Relaxed structures: Fm-3m Pt(111) on Pm-3m LaSn3(110)

10 cells of Pt(111) on 2 of LaSn3(110), with [1-21] along [001]; the film is strained by −0.8% and −2.8% in the plane and +2.6% along its normal. The learned potential PET-MAD placed the film on the substrate, for up to three pairs of terminations. DFT then relaxed up to 6 Å on each side of the interface, with the rest of the substrate held and the rest of the film rigid, and the same atoms of each slab alone.

The interface (La8Pt60Sn24), relaxed in r2SCAN+rVV10:
92
Lattice="4.7812 0 0 0 13.5232 0 0 0 40.32" pbc="T T F"
Sn 2.382 1.438 7.395
Sn 2.389 5.315 7.417
Sn 2.382 8.199 7.395
Sn 2.389 12.077 7.417
Sn 4.778 6.759 8.803
Sn 4.778 13.52 8.803
La 4.779 3.378 8.94
La 4.779 10.14 8.94
Sn 2.395 1.723 10.614
Sn 2.391 5.033 10.62
Sn 2.395 8.485 10.614
Sn 2.391 11.795 10.62
La 0 0 12.248
Sn 0 3.381 12.248
La 0 6.762 12.248
Sn 0 10.142 12.248
Sn 2.391 1.69 13.938
Sn 2.391 5.071 13.938
Sn 2.391 8.452 13.938
Sn 2.391 11.833 13.938
La 4.771 3.382 15.634
Sn 4.762 6.765 15.582
La 0.011 10.143 15.638
Sn 4.762 13.521 15.582
Sn 2.359 1.633 17.208
Sn 2.36 5.131 17.208
Sn 2.415 8.414 17.231
Sn 2.415 11.874 17.231
La 4.779 0.001 18.916
La 4.78 6.765 18.916
Sn 4.456 3.383 19.087
Sn 0.192 10.145 19.092
Pt 3.527 2.009 21.212
Pt 3.527 4.759 21.212
Pt 1.108 8.774 21.224
Pt 1.108 11.518 21.224
Pt 1.175 3.385 21.283
Pt 3.458 10.146 21.287
Pt 1.157 0.702 21.388
Pt 1.157 6.067 21.388
Pt 3.468 7.45 21.368
Pt 3.468 12.842 21.369
Pt 2.699 3.385 23.632
Pt 0.265 10.147 23.643
Pt 2.724 0.688 23.704
Pt 0.309 2.04 23.67
Pt 0.309 4.731 23.67
Pt 2.724 6.083 23.704
Pt 0.306 7.451 23.682
Pt 2.66 8.806 23.674
Pt 2.66 11.488 23.674
Pt 0.306 12.843 23.682
Pt 4.295 0.683 26.005
Pt 1.903 2.038 25.987
Pt 4.288 3.386 25.977
Pt 1.903 4.734 25.987
Pt 4.295 6.089 26.005
Pt 1.895 7.445 25.996
Pt 4.277 8.795 25.985
Pt 1.879 10.147 25.987
Pt 4.278 11.5 25.986
Pt 1.896 12.85 25.996
Pt 1.117 0.681 28.297
Pt 3.507 2.033 28.297
Pt 1.117 3.385 28.297
Pt 3.507 4.738 28.297
Pt 1.117 6.09 28.297
Pt 3.507 7.442 28.297
Pt 1.117 8.795 28.297
Pt 3.507 10.147 28.297
Pt 1.117 11.499 28.297
Pt 3.507 12.851 28.297
Pt 2.712 0.678 30.609
Pt 0.321 2.03 30.609
Pt 2.712 3.382 30.609
Pt 0.321 4.735 30.609
Pt 2.712 6.087 30.609
Pt 0.321 7.439 30.609
Pt 2.712 8.792 30.609
Pt 0.321 10.144 30.609
Pt 2.712 11.496 30.609
Pt 0.321 12.849 30.609
Pt 4.306 0.679 32.962
Pt 1.915 2.032 32.962
Pt 4.306 3.384 32.962
Pt 1.915 4.736 32.962
Pt 4.306 6.089 32.962
Pt 1.915 7.441 32.962
Pt 4.306 8.793 32.962
Pt 1.915 10.146 32.962
Pt 4.306 11.498 32.962
Pt 1.915 12.85 32.962

The strained slab of Fm-3m Pt(111) alone (Pt60), relaxed in r2SCAN+rVV10:
60
Lattice="4.7812 0 0 0 13.5232 0 0 0 25.6" pbc="T T F"
Pt 1.023 0.7 7.024
Pt 3.413 2.052 7.024
Pt 1.023 3.404 7.023
Pt 3.413 4.757 7.023
Pt 1.023 6.109 7.023
Pt 3.413 7.461 7.024
Pt 1.022 8.813 7.023
Pt 3.413 10.166 7.023
Pt 1.023 11.518 7.023
Pt 3.413 12.87 7.023
Pt 2.641 0.694 9.347
Pt 0.25 2.046 9.347
Pt 2.64 3.399 9.346
Pt 0.25 4.751 9.346
Pt 2.641 6.103 9.346
Pt 0.25 7.455 9.346
Pt 2.641 8.808 9.346
Pt 0.25 10.16 9.346
Pt 2.641 11.512 9.346
Pt 0.25 12.864 9.346
Pt 4.287 0.689 11.651
Pt 1.896 2.041 11.651
Pt 4.287 3.394 11.651
Pt 1.896 4.746 11.65
Pt 4.287 6.098 11.65
Pt 1.896 7.451 11.651
Pt 4.287 8.803 11.651
Pt 1.896 10.155 11.65
Pt 4.287 11.508 11.65
Pt 1.896 12.86 11.651
Pt 1.129 0.685 13.955
Pt 3.519 2.038 13.955
Pt 1.129 3.39 13.955
Pt 3.519 4.742 13.955
Pt 1.129 6.095 13.955
Pt 3.519 7.447 13.955
Pt 1.129 8.799 13.955
Pt 3.519 10.152 13.955
Pt 1.129 11.504 13.955
Pt 3.519 12.856 13.955
Pt 2.724 0.682 16.267
Pt 0.333 2.035 16.267
Pt 2.724 3.387 16.267
Pt 0.333 4.739 16.267
Pt 2.724 6.092 16.267
Pt 0.333 7.444 16.267
Pt 2.724 8.796 16.267
Pt 0.333 10.149 16.267
Pt 2.724 11.501 16.267
Pt 0.333 12.853 16.267
Pt 4.318 0.684 18.619
Pt 1.927 2.037 18.619
Pt 4.318 3.389 18.619
Pt 1.927 4.741 18.619
Pt 4.318 6.093 18.619
Pt 1.927 7.446 18.619
Pt 4.318 8.798 18.619
Pt 1.927 10.15 18.619
Pt 4.318 11.503 18.619
Pt 1.927 12.855 18.619

The interface (La8Pt60Sn24), relaxed in r2SCAN+rVV10:
92
Lattice="4.7812 0 0 0 13.5232 0 0 0 40.32" pbc="T T F"
Sn 2.366 1.555 7.132
Sn 2.366 8.316 7.132
Sn 4.752 6.716 8.159
Sn 4.752 13.478 8.159
La 4.775 3.381 8.675
La 4.775 10.143 8.675
Sn 2.396 1.441 10.104
Sn 2.396 8.202 10.104
Sn 2.387 5.01 10.356
Sn 2.387 11.772 10.356
Sn 4.773 3.389 11.911
Sn 4.773 10.15 11.911
La 4.78 0.038 11.956
La 4.78 6.799 11.956
Sn 2.391 1.69 13.563
Sn 2.391 5.071 13.563
Sn 2.391 8.452 13.563
Sn 2.391 11.833 13.563
La 4.779 3.453 15.245
La 0.004 10.212 15.242
Sn 0.028 0.087 15.321
Sn 4.751 6.851 15.322
Sn 2.444 5.295 16.736
Sn 2.337 12.05 16.735
Sn 2.351 1.616 16.863
Sn 2.433 8.387 16.872
La 0.253 6.685 18.883
La 4.527 13.433 18.884
Sn 0.462 2.954 19.217
Sn 4.33 9.724 19.208
Sn 2.821 4.479 19.506
Sn 1.968 11.241 19.506
Pt 3.562 0.382 21.472
Pt 1.196 1.698 21.463
Pt 1.254 7.137 21.459
Pt 3.625 8.452 21.462
Pt 3.568 3.033 21.626
Pt 1.15 4.437 21.601
Pt 3.616 5.821 21.596
Pt 1.246 9.787 21.621
Pt 3.655 11.204 21.591
Pt 1.189 12.587 21.599
Pt 0.397 0.387 23.905
Pt 2.777 1.726 23.923
Pt 0.4 3.082 23.946
Pt 0.41 5.795 23.932
Pt 2.806 7.155 23.911
Pt 0.412 8.486 23.919
Pt 2.807 9.846 23.93
Pt 2.807 12.551 23.938
Pt 2.787 4.435 23.961
Pt 0.412 11.199 23.957
Pt 1.974 0.384 26.238
Pt 4.364 1.735 26.243
Pt 4.373 7.149 26.244
Pt 1.981 8.499 26.244
Pt 1.977 3.088 26.268
Pt 4.374 4.444 26.264
Pt 1.985 5.799 26.25
Pt 4.372 9.851 26.256
Pt 1.986 11.201 26.268
Pt 4.375 12.558 26.258
Pt 3.591 0.385 28.561
Pt 1.201 1.737 28.561
Pt 3.591 3.089 28.561
Pt 1.201 4.441 28.561
Pt 3.591 5.794 28.561
Pt 1.201 7.146 28.561
Pt 3.591 8.498 28.561
Pt 1.201 9.851 28.561
Pt 3.591 11.203 28.561
Pt 1.201 12.555 28.561
Pt 0.405 0.382 30.872
Pt 2.795 1.734 30.872
Pt 0.405 3.086 30.872
Pt 2.795 4.439 30.872
Pt 0.405 5.791 30.872
Pt 2.795 7.143 30.872
Pt 0.405 8.495 30.872
Pt 2.795 9.848 30.872
Pt 0.405 11.2 30.872
Pt 2.795 12.552 30.872
Pt 1.999 0.383 33.225
Pt 4.39 1.736 33.225
Pt 1.999 3.088 33.225
Pt 4.39 4.44 33.225
Pt 1.999 5.793 33.225
Pt 4.39 7.145 33.225
Pt 1.999 8.497 33.225
Pt 4.39 9.849 33.225
Pt 1.999 11.202 33.225
Pt 4.39 12.554 33.225

The interface (La8Pt60Sn24), relaxed in r2SCAN+rVV10:
92
Lattice="4.7812 0 0 0 13.5232 0 0 0 40.32" pbc="T T F"
Sn 4.777 3.388 7.432
Sn 4.777 10.15 7.432
La 0 0.005 7.803
La 0 6.767 7.803
Sn 2.391 1.873 9.025
Sn 2.392 4.894 9.022
Sn 2.391 8.635 9.025
Sn 2.392 11.656 9.022
Sn 4.781 -0.001 10.961
La 4.779 3.381 10.97
Sn 4.781 6.761 10.961
La 4.779 10.143 10.97
Sn 2.391 1.69 12.539
Sn 2.391 5.071 12.539
Sn 2.391 8.452 12.539
Sn 2.391 11.833 12.539
La 0 0 14.229
Sn 0 3.381 14.229
La 0 6.762 14.229
Sn 0 10.142 14.229
Sn 2.398 1.761 15.803
Sn 2.389 5.007 15.791
Sn 2.387 8.527 15.796
Sn 2.396 11.772 15.799
La 0.008 3.398 17.631
La 0.002 10.163 17.636
Sn 0.097 0.02 17.706
Sn 4.694 6.78 17.714
Sn 2.512 1.583 19.094
Sn 2.284 5.239 19.088
Sn 2.282 8.337 19.092
Sn 2.51 11.998 19.089
Pt 3.536 0.034 21.174
Pt 3.595 2.766 21.209
Pt 1.18 4.055 21.186
Pt 1.229 6.795 21.163
Pt 1.181 9.538 21.184
Pt 3.596 10.827 21.206
Pt 1.117 1.381 21.293
Pt 3.654 5.448 21.306
Pt 3.656 8.145 21.307
Pt 1.118 12.212 21.292
Pt 0.37 0.04 23.606
Pt 2.774 1.391 23.598
Pt 0.387 2.76 23.606
Pt 2.786 4.09 23.601
Pt 0.42 5.458 23.599
Pt 2.802 6.802 23.618
Pt 0.42 8.146 23.6
Pt 2.786 9.513 23.6
Pt 0.386 10.844 23.606
Pt 2.774 12.211 23.597
Pt 1.993 0.043 25.922
Pt 4.384 1.395 25.919
Pt 2.002 2.75 25.92
Pt 4.392 4.102 25.92
Pt 2.003 5.453 25.924
Pt 4.395 6.805 25.929
Pt 2.003 8.158 25.924
Pt 4.392 9.508 25.92
Pt 2.001 10.861 25.92
Pt 4.384 12.215 25.919
Pt 3.619 0.044 28.227
Pt 1.228 1.397 28.227
Pt 3.619 2.749 28.227
Pt 1.228 4.101 28.227
Pt 3.619 5.454 28.227
Pt 1.228 6.806 28.227
Pt 3.619 8.158 28.227
Pt 1.228 9.511 28.227
Pt 3.619 10.863 28.227
Pt 1.228 12.215 28.227
Pt 0.432 0.041 30.539
Pt 2.823 1.394 30.539
Pt 0.432 2.746 30.539
Pt 2.823 4.098 30.539
Pt 0.432 5.451 30.539
Pt 2.823 6.803 30.539
Pt 0.432 8.155 30.539
Pt 2.823 9.508 30.539
Pt 0.432 10.86 30.539
Pt 2.823 12.212 30.539
Pt 2.026 0.043 32.892
Pt 4.417 1.395 32.892
Pt 2.026 2.748 32.892
Pt 4.417 4.1 32.892
Pt 2.026 5.452 32.892
Pt 4.417 6.805 32.892
Pt 2.026 8.157 32.892
Pt 4.417 9.509 32.892
Pt 2.026 10.862 32.892
Pt 4.417 12.214 32.892
